Relaxed structures: CaAg3Ga2

In CaAg3Ga2, every Ga atom was replaced by Al, Si or Zn. Each began in the structure of CaAg3Ga2, and the atoms and the lattice relaxed within its symmetry.

CaAg3Ga2 (Cmmm), relaxed in PBEsol (our DFT code):
{"group": "Cmmm", "cell": {"a": 5.268, "b": 9.649, "c": 4.481}, "sites": [["Ag", "2c", 0, 0.5, 0.5], ["Ag", "4i", 0, 0.3238, 0], ["Ca", "2a", 0, 0, 0], ["Ga", "4f", 0.25, 0.25, 0.5]]}

CaAg3Ga2 (Cmmm), relaxed in LDA (VASP):
{"group": "Cmmm", "cell": {"a": 5.194, "b": 9.507, "c": 4.432}, "sites": [["Ag", "2c", 0, 0.5, 0.5], ["Ag", "4i", 0, 0.3242, 0], ["Ca", "2a", 0, 0, 0], ["Ga", "4f", 0.25, 0.25, 0.5]]}

CaAg3Ga2 (Cmmm), relaxed in vdW-DF2 (VASP):
{"group": "Cmmm", "cell": {"a": 5.499, "b": 10.187, "c": 4.846}, "sites": [["Ag", "2c", 0, 0.5, 0.5], ["Ag", "4i", 0, 0.3289, 0], ["Ca", "2a", 0, 0, 0], ["Ga", "4f", 0.25, 0.25, 0.5]]}

CaAg3Ga2 (Cmmm), relaxed in r2SCAN+D3(BJ)-ATM (our DFT code):
{"group": "Cmmm", "cell": {"a": 5.275, "b": 9.691, "c": 4.505}, "sites": [["Ag", "2c", 0, 0.5, 0.5], ["Ag", "4i", 0, 0.3234, 0], ["Ca", "2a", 0, 0, 0], ["Ga", "4f", 0.25, 0.25, 0.5]]}

CaAg3Ga2 (Cmmm), relaxed in HSE06 (our DFT code):
{"group": "Cmmm", "cell": {"a": 5.344, "b": 9.867, "c": 4.542}, "sites": [["Ag", "2c", 0, 0.5, 0.5], ["Ag", "4i", 0, 0.3218, 0], ["Ca", "2a", 0, 0, 0], ["Ga", "4f", 0.25, 0.25, 0.5]]}

CaAg3Ga2 (Cmmm), relaxed in HSEsol+SOC (our DFT code):
{"group": "Cmmm", "cell": {"a": 5.266, "b": 9.724, "c": 4.476}, "sites": [["Ag", "2c", 0, 0.5, 0.5], ["Ag", "4i", 0, 0.3221, 0], ["Ca", "2a", 0, 0, 0], ["Ga", "4f", 0.25, 0.25, 0.5]]}

CaAg3Ga2 (Cmmm), relaxed in optB88-vdW (SIESTA):
{"group": "Cmmm", "cell": {"a": 5.335, "b": 9.801, "c": 4.598}, "sites": [["Ag", "2c", 0, 0.5, 0.5], ["Ag", "4i", 0, 0.3266, 0], ["Ca", "2a", 0, 0, 0], ["Ga", "4f", 0.25, 0.25, 0.5]]}

CaAg3Al2 (Cmmm), relaxed in PBEsol (our DFT code):
{"group": "Cmmm", "cell": {"a": 5.335, "b": 9.612, "c": 4.461}, "sites": [["Ag", "2c", 0, 0.5, 0.5], ["Ag", "4i", 0, 0.3212, 0], ["Al", "4f", 0.25, 0.25, 0.5], ["Ca", "2a", 0, 0, 0]]}

CaAg3Al2 (Cmmm), relaxed in LDA (VASP):
{"group": "Cmmm", "cell": {"a": 5.281, "b": 9.478, "c": 4.417}, "sites": [["Ag", "2c", 0, 0.5, 0.5], ["Ag", "4i", 0, 0.322, 0], ["Al", "4f", 0.25, 0.25, 0.5], ["Ca", "2a", 0, 0, 0]]}

CaAg3Al2 (Cmmm), relaxed in vdW-DF2 (VASP):
{"group": "Cmmm", "cell": {"a": 5.452, "b": 10.099, "c": 4.687}, "sites": [["Ag", "2c", 0, 0.5, 0.5], ["Ag", "4i", 0, 0.3177, 0], ["Al", "4f", 0.25, 0.25, 0.5], ["Ca", "2a", 0, 0, 0]]}

CaAg3Al2 (Cmmm), relaxed in r2SCAN+D3(BJ)-ATM (our DFT code):
{"group": "Cmmm", "cell": {"a": 5.333, "b": 9.659, "c": 4.483}, "sites": [["Ag", "2c", 0, 0.5, 0.5], ["Ag", "4i", 0, 0.32, 0], ["Al", "4f", 0.25, 0.25, 0.5], ["Ca", "2a", 0, 0, 0]]}

CaAg3Al2 (Cmmm), relaxed in HSE06 (our DFT code):
{"group": "Cmmm", "cell": {"a": 5.38, "b": 9.836, "c": 4.513}, "sites": [["Ag", "2c", 0, 0.5, 0.5], ["Ag", "4i", 0, 0.3185, 0], ["Al", "4f", 0.25, 0.25, 0.5], ["Ca", "2a", 0, 0, 0]]}

CaAg3Al2 (Cmmm), relaxed in HSEsol+SOC (our DFT code):
{"group": "Cmmm", "cell": {"a": 5.337, "b": 9.691, "c": 4.46}, "sites": [["Ag", "2c", 0, 0.5, 0.5], ["Ag", "4i", 0, 0.3196, 0], ["Al", "4f", 0.25, 0.25, 0.5], ["Ca", "2a", 0, 0, 0]]}

CaAg3Al2 (Cmmm), relaxed in optB88-vdW (SIESTA):
{"group": "Cmmm", "cell": {"a": 5.371, "b": 9.759, "c": 4.553}, "sites": [["Ag", "2c", 0, 0.5, 0.5], ["Ag", "4i", 0, 0.3215, 0], ["Al", "4f", 0.25, 0.25, 0.5], ["Ca", "2a", 0, 0, 0]]}

CaAg3Si2 (Cmmm), relaxed in PBEsol (our DFT code):
{"group": "Cmmm", "cell": {"a": 5.251, "b": 9.515, "c": 4.375}, "sites": [["Ag", "2c", 0, 0.5, 0.5], ["Ag", "4i", 0, 0.3235, 0], ["Ca", "2a", 0, 0, 0], ["Si", "4f", 0.25, 0.25, 0.5]]}

CaAg3Si2 (Cmmm), relaxed in LDA (VASP):
{"group": "Cmmm", "cell": {"a": 5.204, "b": 9.389, "c": 4.34}, "sites": [["Ag", "2c", 0, 0.5, 0.5], ["Ag", "4i", 0, 0.3241, 0], ["Ca", "2a", 0, 0, 0], ["Si", "4f", 0.25, 0.25, 0.5]]}

CaAg3Si2 (Cmmm), relaxed in vdW-DF2 (VASP):
{"group": "Cmmm", "cell": {"a": 5.356, "b": 10.044, "c": 4.741}, "sites": [["Ag", "2c", 0, 0.5, 0.5], ["Ag", "4i", 0, 0.3289, 0], ["Ca", "2a", 0, 0, 0], ["Si", "4f", 0.25, 0.25, 0.5]]}

CaAg3Si2 (Cmmm), relaxed in r2SCAN+D3(BJ)-ATM (our DFT code):
{"group": "Cmmm", "cell": {"a": 5.259, "b": 9.548, "c": 4.394}, "sites": [["Ag", "2c", 0, 0.5, 0.5], ["Ag", "4i", 0, 0.3239, 0], ["Ca", "2a", 0, 0, 0], ["Si", "4f", 0.25, 0.25, 0.5]]}

CaAg3Si2 (Cmmm), relaxed in HSE06 (our DFT code):
{"group": "Cmmm", "cell": {"a": 5.301, "b": 9.725, "c": 4.416}, "sites": [["Ag", "2c", 0, 0.5, 0.5], ["Ag", "4i", 0, 0.3235, 0], ["Ca", "2a", 0, 0, 0], ["Si", "4f", 0.25, 0.25, 0.5]]}

CaAg3Si2 (Cmmm), relaxed in HSEsol+SOC (our DFT code):
{"group": "Cmmm", "cell": {"a": 5.238, "b": 9.581, "c": 4.367}, "sites": [["Ag", "2c", 0, 0.5, 0.5], ["Ag", "4i", 0, 0.3233, 0], ["Ca", "2a", 0, 0, 0], ["Si", "4f", 0.25, 0.25, 0.5]]}

CaAg3Si2 (Cmmm), relaxed in optB88-vdW (SIESTA):
{"group": "Cmmm", "cell": {"a": 5.332, "b": 9.678, "c": 4.484}, "sites": [["Ag", "2c", 0, 0.5, 0.5], ["Ag", "4i", 0, 0.3265, 0], ["Ca", "2a", 0, 0, 0], ["Si", "4f", 0.25, 0.25, 0.5]]}

CaAg3Zn2 (Cmmm), relaxed in PBEsol (our DFT code):
{"group": "Cmmm", "cell": {"a": 5.221, "b": 9.518, "c": 4.495}, "sites": [["Ag", "2c", 0, 0.5, 0.5], ["Ag", "4i", 0, 0.3213, 0], ["Ca", "2a", 0, 0, 0], ["Zn", "4f", 0.25, 0.25, 0.5]]}

CaAg3Zn2 (Cmmm), relaxed in LDA (VASP):
{"group": "Cmmm", "cell": {"a": 5.147, "b": 9.369, "c": 4.449}, "sites": [["Ag", "2c", 0, 0.5, 0.5], ["Ag", "4i", 0, 0.3217, 0], ["Ca", "2a", 0, 0, 0], ["Zn", "4f", 0.25, 0.25, 0.5]]}

CaAg3Zn2 (Cmmm), relaxed in vdW-DF2 (VASP):
{"group": "Cmmm", "cell": {"a": 5.46, "b": 9.972, "c": 4.823}, "sites": [["Ag", "2c", 0, 0.5, 0.5], ["Ag", "4i", 0, 0.3229, 0], ["Ca", "2a", 0, 0, 0], ["Zn", "4f", 0.25, 0.25, 0.5]]}

CaAg3Zn2 (Cmmm), relaxed in r2SCAN+D3(BJ)-ATM (our DFT code):
{"group": "Cmmm", "cell": {"a": 5.233, "b": 9.555, "c": 4.523}, "sites": [["Ag", "2c", 0, 0.5, 0.5], ["Ag", "4i", 0, 0.3208, 0], ["Ca", "2a", 0, 0, 0], ["Zn", "4f", 0.25, 0.25, 0.5]]}

CaAg3Zn2 (Cmmm), relaxed in HSE06 (our DFT code):
{"group": "Cmmm", "cell": {"a": 5.353, "b": 9.685, "c": 4.595}, "sites": [["Ag", "2c", 0, 0.5, 0.5], ["Ag", "4i", 0, 0.321, 0], ["Ca", "2a", 0, 0, 0], ["Zn", "4f", 0.25, 0.25, 0.5]]}

CaAg3Zn2 (Cmmm), relaxed in HSEsol+SOC (our DFT code):
{"group": "Cmmm", "cell": {"a": 5.277, "b": 9.53, "c": 4.521}, "sites": [["Ag", "2c", 0, 0.5, 0.5], ["Ag", "4i", 0, 0.3212, 0], ["Ca", "2a", 0, 0, 0], ["Zn", "4f", 0.25, 0.25, 0.5]]}

CaAg3Zn2 (Cmmm), relaxed in optB88-vdW (SIESTA):
{"group": "Cmmm", "cell": {"a": 5.26, "b": 9.57, "c": 4.57}, "sites": [["Ag", "2c", 0, 0.5, 0.5], ["Ag", "4i", 0, 0.3223, 0], ["Ca", "2a", 0, 0, 0], ["Zn", "4f", 0.25, 0.25, 0.5]]}

CaAg3Si2 (Cmmm), held on the lattice of CaAg3Ga2, relaxed in r2SCAN (our DFT code):
{"group": "Cmmm", "cell": {"a": 5.301, "b": 9.75, "c": 4.519}, "sites": [["Ag", "2c", 0, 0.5, 0.5], ["Ag", "4i", 0, 0.3254, 0], ["Ca", "2a", 0, 0, 0], ["Si", "4f", 0.25, 0.25, 0.5]]}

CaAg3Si2 (Cmmm), held on the lattice of CaAg3Ga2, relaxed in PBEsol (our DFT code):
{"group": "Cmmm", "cell": {"a": 5.268, "b": 9.648, "c": 4.481}, "sites": [["Ag", "2c", 0, 0.5, 0.5], ["Ag", "4i", 0, 0.3248, 0], ["Ca", "2a", 0, 0, 0], ["Si", "4f", 0.25, 0.25, 0.5]]}

CaAg3Si2 (Cmmm), held on the lattice of CaAg3Ga2, relaxed in LDA (VASP):
{"group": "Cmmm", "cell": {"a": 5.195, "b": 9.507, "c": 4.432}, "sites": [["Ag", "2c", 0, 0.5, 0.5], ["Ag", "4i", 0, 0.3254, 0], ["Ca", "2a", 0, 0, 0], ["Si", "4f", 0.25, 0.25, 0.5]]}

CaAg3Si2 (Cmmm), held on the lattice of CaAg3Ga2, relaxed in vdW-DF2 (VASP):
{"group": "Cmmm", "cell": {"a": 5.5, "b": 10.189, "c": 4.846}, "sites": [["Ag", "2c", 0, 0.5, 0.5], ["Ag", "4i", 0, 0.3295, 0], ["Ca", "2a", 0, 0, 0], ["Si", "4f", 0.25, 0.25, 0.5]]}

CaAg3Si2 (Cmmm), held on the lattice of CaAg3Ga2, relaxed in r2SCAN+D3(BJ)-ATM (our DFT code):
{"group": "Cmmm", "cell": {"a": 5.275, "b": 9.691, "c": 4.505}, "sites": [["Ag", "2c", 0, 0.5, 0.5], ["Ag", "4i", 0, 0.3254, 0], ["Ca", "2a", 0, 0, 0], ["Si", "4f", 0.25, 0.25, 0.5]]}

CaAg3Si2 (Cmmm), held on the lattice of CaAg3Ga2, relaxed in HSE06 (our DFT code):
{"group": "Cmmm", "cell": {"a": 5.344, "b": 9.867, "c": 4.542}, "sites": [["Ag", "2c", 0, 0.5, 0.5], ["Ag", "4i", 0, 0.3248, 0], ["Ca", "2a", 0, 0, 0], ["Si", "4f", 0.25, 0.25, 0.5]]}

CaAg3Si2 (Cmmm), held on the lattice of CaAg3Ga2, relaxed in HSEsol+SOC (our DFT code):
{"group": "Cmmm", "cell": {"a": 5.266, "b": 9.725, "c": 4.476}, "sites": [["Ag", "2c", 0, 0.5, 0.5], ["Ag", "4i", 0, 0.3246, 0], ["Ca", "2a", 0, 0, 0], ["Si", "4f", 0.25, 0.25, 0.5]]}

CaAg3Si2 (Cmmm), held on the lattice of CaAg3Ga2, relaxed in optB88-vdW (SIESTA):
{"group": "Cmmm", "cell": {"a": 5.335, "b": 9.799, "c": 4.597}, "sites": [["Ag", "2c", 0, 0.5, 0.5], ["Ag", "4i", 0, 0.3282, 0], ["Ca", "2a", 0, 0, 0], ["Si", "4f", 0.25, 0.25, 0.5]]}
